Relaxed structures: P42/mnm MgF2(110) on P-3m1 Pr2O3(0001)

4 cells of MgF2(110) on 6 of Pr2O3(0001), with [1-10] along [1-100]; the film is strained by +3.7% and −3.8% in the plane and +0.7% along its normal. The learned potential PET-MAD placed the film on the substrate, for up to three pairs of terminations. DFT then relaxed up to 6 Å on each side of the interface, with the rest of the substrate held and the rest of the film rigid, and the same atoms of each slab alone.

The interface (96 F, 48 Mg, 54 O and 36 Pr atoms), relaxed in r2SCAN+rVV10:
234
Lattice="0 6.7234 0 -11.6454 0 0 0 0 50.4" pbc="T T F"
O -7.764 2.239 6.732
O -3.883 2.239 6.732
O -0.001 2.239 6.732
O -9.705 5.6 6.732
O -5.823 5.6 6.732
O -1.942 5.6 6.732
Pr -9.706 1.116 7.389
Pr -5.825 1.116 7.389
Pr -1.943 1.116 7.389
Pr -7.766 4.478 7.389
Pr -3.884 4.478 7.389
Pr -0.002 4.478 7.389
O -11.642 0.006 8.942
O -7.761 0.006 8.942
O -3.879 0.006 8.942
O -9.701 3.368 8.942
O -5.82 3.368 8.942
O -1.938 3.368 8.942
Pr -7.766 2.24 10.457
Pr -3.884 2.24 10.457
Pr -0.002 2.24 10.457
Pr -9.707 5.601 10.457
Pr -5.825 5.601 10.457
Pr -1.943 5.601 10.457
O -9.703 1.121 11.14
O -5.821 1.121 11.14
O -1.939 1.121 11.14
O -11.643 4.483 11.14
O -7.762 4.483 11.14
O -3.88 4.483 11.14
O -7.764 2.241 12.931
O -3.882 2.241 12.931
O 0 2.241 12.931
O -9.704 5.603 12.931
O -5.823 5.603 12.931
O -1.941 5.603 12.931
Pr -9.704 1.121 13.58
Pr -5.823 1.121 13.58
Pr -1.941 1.121 13.58
Pr -7.764 4.482 13.58
Pr -3.882 4.482 13.58
Pr 0 4.482 13.58
O -7.764 0 15.067
O -3.882 0 15.067
O 0 0 15.067
O -9.704 3.362 15.067
O -5.823 3.362 15.067
O -1.941 3.362 15.067
Pr -7.764 2.241 16.554
Pr -3.882 2.241 16.554
Pr 0 2.241 16.554
Pr -9.704 5.603 16.554
Pr -5.823 5.603 16.554
Pr -1.941 5.603 16.554
O -9.704 1.121 17.203
O -5.823 1.121 17.203
O -1.941 1.121 17.203
O -7.764 4.482 17.203
O -3.882 4.482 17.203
O 0 4.482 17.203
O -9.705 5.63 18.901
O -5.832 5.62 18.896
O -1.932 5.62 18.896
O -11.643 2.192 19.233
O -7.766 2.192 19.234
O -3.882 2.199 19.28
Pr -11.637 4.526 19.633
Pr -7.772 4.526 19.633
Pr -3.882 4.543 19.609
Pr -9.705 1.027 19.749
Pr -5.826 1.013 19.737
Pr -1.937 1.014 19.737
O -3.883 6.332 21.148
O -11.616 6.329 21.214
O -7.795 6.329 21.214
O -9.706 3.837 21.294
O -5.862 3.829 21.261
O -1.901 3.829 21.262
O -9.705 1.34 22.234
O -5.805 1.3 22.201
O -1.96 1.3 22.201
Pr -3.883 2.504 22.438
Pr -7.728 2.487 22.549
Pr -0.037 2.486 22.551
Pr -9.705 5.755 22.65
Pr -5.807 5.721 22.666
Pr -1.958 5.721 22.666
O -3.883 4.481 23.644
O -7.626 4.458 23.796
O -0.14 4.457 23.799
F -3.886 0.945 24.478
F -6.944 0.882 24.578
F -0.829 0.881 24.579
F -9.711 0.585 24.736
F -5.389 2.97 25.647
F -2.384 2.97 25.648
Mg -3.886 4.343 25.621
Mg -6.912 4.267 25.698
Mg -0.861 4.266 25.7
F -5.44 5.647 25.658
F -2.333 5.647 25.66
Mg -5.372 0.965 25.802
Mg -2.402 0.965 25.803
F -11.099 2.827 25.871
F -8.32 2.828 25.868
Mg -11.146 0.803 26.003
Mg -8.273 0.804 26.001
Mg -9.71 4.179 26.065
F -11.09 5.55 26.163
F -8.33 5.55 26.16
F -3.887 0.908 27.094
F -6.744 0.912 27.189
F -1.03 0.912 27.19
F -9.709 0.94 27.288
F -3.887 4.26 27.721
F -6.788 4.182 27.791
F -0.986 4.181 27.792
F -9.71 4.102 27.949
Mg -3.887 0.86 29.123
F -5.325 2.201 29.145
F -2.45 2.201 29.145
Mg -5.333 4.22 29.098
Mg -2.442 4.22 29.098
F -5.333 6.245 29.124
F -2.441 6.245 29.125
Mg -9.71 0.865 29.208
Mg -6.788 0.861 29.164
Mg -0.986 0.861 29.164
F -11.188 2.187 29.202
F -8.231 2.187 29.202
Mg -11.193 4.211 29.167
Mg -8.227 4.211 29.167
F -11.175 6.243 29.151
F -8.244 6.243 29.151
F -9.71 4.223 30.46
F -6.799 4.223 30.46
F -3.887 4.223 30.46
F -0.976 4.223 30.46
F -9.71 0.862 31.13
F -6.798 0.862 31.13
F -3.887 0.862 31.13
F -0.976 0.862 31.13
Mg -11.165 0.862 32.427
Mg -8.254 0.862 32.427
Mg -5.343 0.862 32.427
Mg -2.431 0.862 32.427
F -11.165 2.887 32.427
F -8.254 2.887 32.427
F -5.343 2.887 32.427
F -2.431 2.887 32.427
Mg -9.71 4.224 32.427
Mg -6.798 4.224 32.427
Mg -3.887 4.224 32.427
Mg -0.976 4.224 32.427
F -11.165 5.56 32.427
F -8.254 5.56 32.427
F -5.343 5.56 32.427
F -2.431 5.56 32.427
F -9.71 0.861 33.724
F -6.799 0.861 33.724
F -3.887 0.861 33.724
F -0.976 0.861 33.724
F -9.71 4.224 34.394
F -6.798 4.224 34.394
F -3.887 4.224 34.394
F -0.976 4.224 34.394
Mg -9.71 0.862 35.691
Mg -6.798 0.862 35.691
Mg -3.887 0.862 35.691
Mg -0.976 0.862 35.691
F -11.165 2.198 35.691
F -8.254 2.198 35.691
F -5.343 2.198 35.691
F -2.431 2.198 35.691
Mg -11.165 4.223 35.691
Mg -8.254 4.223 35.691
Mg -5.343 4.223 35.691
Mg -2.431 4.223 35.691
F -11.165 6.249 35.691
F -8.254 6.249 35.691
F -5.343 6.249 35.691
F -2.431 6.249 35.691
F -9.71 4.223 36.988
F -6.799 4.223 36.988
F -3.887 4.223 36.988
F -0.976 4.223 36.988
F -9.71 0.862 37.658
F -6.798 0.862 37.658
F -3.887 0.862 37.658
F -0.976 0.862 37.658
Mg -11.166 0.864 38.935
Mg -8.254 0.864 38.935
Mg -5.343 0.864 38.935
Mg -2.432 0.864 38.935
F -11.165 2.883 38.977
F -8.254 2.883 38.977
F -5.343 2.883 38.977
F -2.432 2.883 38.977
Mg -9.71 4.225 39.013
Mg -6.799 4.225 39.013
Mg -3.888 4.225 39.013
Mg -0.976 4.225 39.013
F -11.166 5.567 38.981
F -8.254 5.567 38.981
F -5.343 5.567 38.981
F -2.432 5.567 38.981
F -9.71 0.865 40.25
F -6.799 0.865 40.25
F -3.887 0.865 40.25
F -0.976 0.865 40.25
F -9.711 4.224 40.997
F -6.799 4.224 40.997
F -3.888 4.224 40.997
F -0.977 4.224 40.997
Mg -9.709 0.864 42.165
Mg -6.798 0.864 42.165
Mg -3.886 0.864 42.165
Mg -0.975 0.864 42.165
F -11.165 2.131 42.381
F -8.253 2.131 42.381
F -5.342 2.131 42.381
F -2.43 2.131 42.381
Mg -11.167 4.225 42.407
Mg -8.255 4.225 42.407
Mg -5.344 4.225 42.407
Mg -2.433 4.225 42.407
F -11.165 6.318 42.376
F -8.254 6.318 42.376
F -5.342 6.318 42.376
F -2.431 6.318 42.376
F -9.712 4.23 43.593
F -6.801 4.23 43.593
F -3.889 4.23 43.593
F -0.978 4.23 43.593

The strained slab of P42/mnm MgF2(110) alone (96 F and 48 Mg atoms), relaxed in r2SCAN+rVV10:
144
Lattice="0 6.7234 0 -11.6454 0 0 0 0 33.6" pbc="T T F"
F -9.711 0.868 7.272
F -6.8 0.868 7.272
F -3.888 0.868 7.272
F -0.977 0.868 7.272
Mg -11.167 0.867 8.443
Mg -8.255 0.867 8.443
Mg -5.344 0.867 8.443
Mg -2.433 0.867 8.443
F -11.166 2.96 8.493
F -8.255 2.96 8.493
F -5.344 2.96 8.493
F -2.432 2.96 8.493
F -11.166 5.497 8.491
F -8.255 5.497 8.491
F -5.344 5.497 8.491
F -2.432 5.497 8.491
Mg -9.711 4.229 8.69
Mg -6.799 4.229 8.69
Mg -3.888 4.229 8.69
Mg -0.977 4.229 8.69
F -9.711 0.866 9.867
F -6.8 0.866 9.867
F -3.888 0.866 9.867
F -0.977 0.866 9.867
F -9.711 4.229 10.611
F -6.799 4.229 10.611
F -3.888 4.229 10.611
F -0.977 4.229 10.611
Mg -9.711 0.866 11.846
Mg -6.799 0.866 11.846
Mg -3.888 0.866 11.846
Mg -0.977 0.866 11.846
F -11.166 2.209 11.884
F -8.255 2.209 11.884
F -5.344 2.209 11.884
F -2.432 2.209 11.884
Mg -11.166 4.228 11.923
Mg -8.255 4.228 11.923
Mg -5.344 4.228 11.923
Mg -2.432 4.228 11.923
F -11.166 6.247 11.886
F -8.255 6.247 11.886
F -5.344 6.247 11.886
F -2.432 6.247 11.886
F -9.711 4.227 13.202
F -6.799 4.227 13.202
F -3.888 4.227 13.202
F -0.977 4.227 13.202
F -9.71 0.867 13.872
F -6.799 0.867 13.872
F -3.888 0.867 13.872
F -0.976 0.867 13.872
Mg -11.166 0.866 15.169
Mg -8.255 0.866 15.169
Mg -5.343 0.866 15.169
Mg -2.432 0.866 15.169
F -11.166 2.891 15.169
F -8.255 2.891 15.169
F -5.343 2.891 15.169
F -2.432 2.891 15.169
Mg -9.71 4.228 15.169
Mg -6.799 4.228 15.169
Mg -3.888 4.228 15.169
Mg -0.976 4.228 15.169
F -11.166 5.564 15.169
F -8.255 5.564 15.169
F -5.343 5.564 15.169
F -2.432 5.564 15.169
F -9.711 0.865 16.466
F -6.799 0.865 16.466
F -3.888 0.865 16.466
F -0.977 0.865 16.466
F -9.71 4.228 17.136
F -6.799 4.228 17.136
F -3.888 4.228 17.136
F -0.976 4.228 17.136
Mg -9.71 0.866 18.433
Mg -6.799 0.866 18.433
Mg -3.888 0.866 18.433
Mg -0.976 0.866 18.433
F -11.166 2.202 18.433
F -8.255 2.202 18.433
F -5.343 2.202 18.433
F -2.432 2.202 18.433
Mg -11.166 4.228 18.434
Mg -8.255 4.228 18.434
Mg -5.343 4.228 18.434
Mg -2.432 4.228 18.434
F -11.166 6.253 18.433
F -8.255 6.253 18.433
F -5.343 6.253 18.433
F -2.432 6.253 18.433
F -9.711 4.227 19.731
F -6.799 4.227 19.731
F -3.888 4.227 19.731
F -0.977 4.227 19.731
F -9.71 0.867 20.401
F -6.799 0.867 20.401
F -3.888 0.867 20.401
F -0.976 0.867 20.401
Mg -11.166 0.868 21.677
Mg -8.255 0.868 21.677
Mg -5.344 0.868 21.677
Mg -2.432 0.868 21.677
F -11.166 2.887 21.719
F -8.255 2.887 21.719
F -5.344 2.887 21.719
F -2.432 2.887 21.719
F -11.166 5.571 21.723
F -8.255 5.571 21.723
F -5.344 5.571 21.723
F -2.432 5.571 21.723
Mg -9.711 4.229 21.755
Mg -6.799 4.229 21.755
Mg -3.888 4.229 21.755
Mg -0.977 4.229 21.755
F -9.711 0.869 22.992
F -6.799 0.869 22.992
F -3.888 0.869 22.992
F -0.977 0.869 22.992
F -9.711 4.228 23.74
F -6.8 4.228 23.74
F -3.889 4.228 23.74
F -0.977 4.228 23.74
Mg -9.71 0.868 24.908
Mg -6.798 0.868 24.908
Mg -3.887 0.868 24.908
Mg -0.976 0.868 24.908
F -11.165 2.135 25.123
F -8.254 2.135 25.123
F -5.343 2.135 25.123
F -2.431 2.135 25.123
Mg -11.167 4.229 25.149
Mg -8.256 4.229 25.149
Mg -5.345 4.229 25.149
Mg -2.433 4.229 25.149
F -11.166 6.322 25.119
F -8.254 6.322 25.119
F -5.343 6.322 25.119
F -2.432 6.322 25.119
F -9.713 4.234 26.335
F -6.801 4.234 26.335
F -3.89 4.234 26.335
F -0.979 4.234 26.335
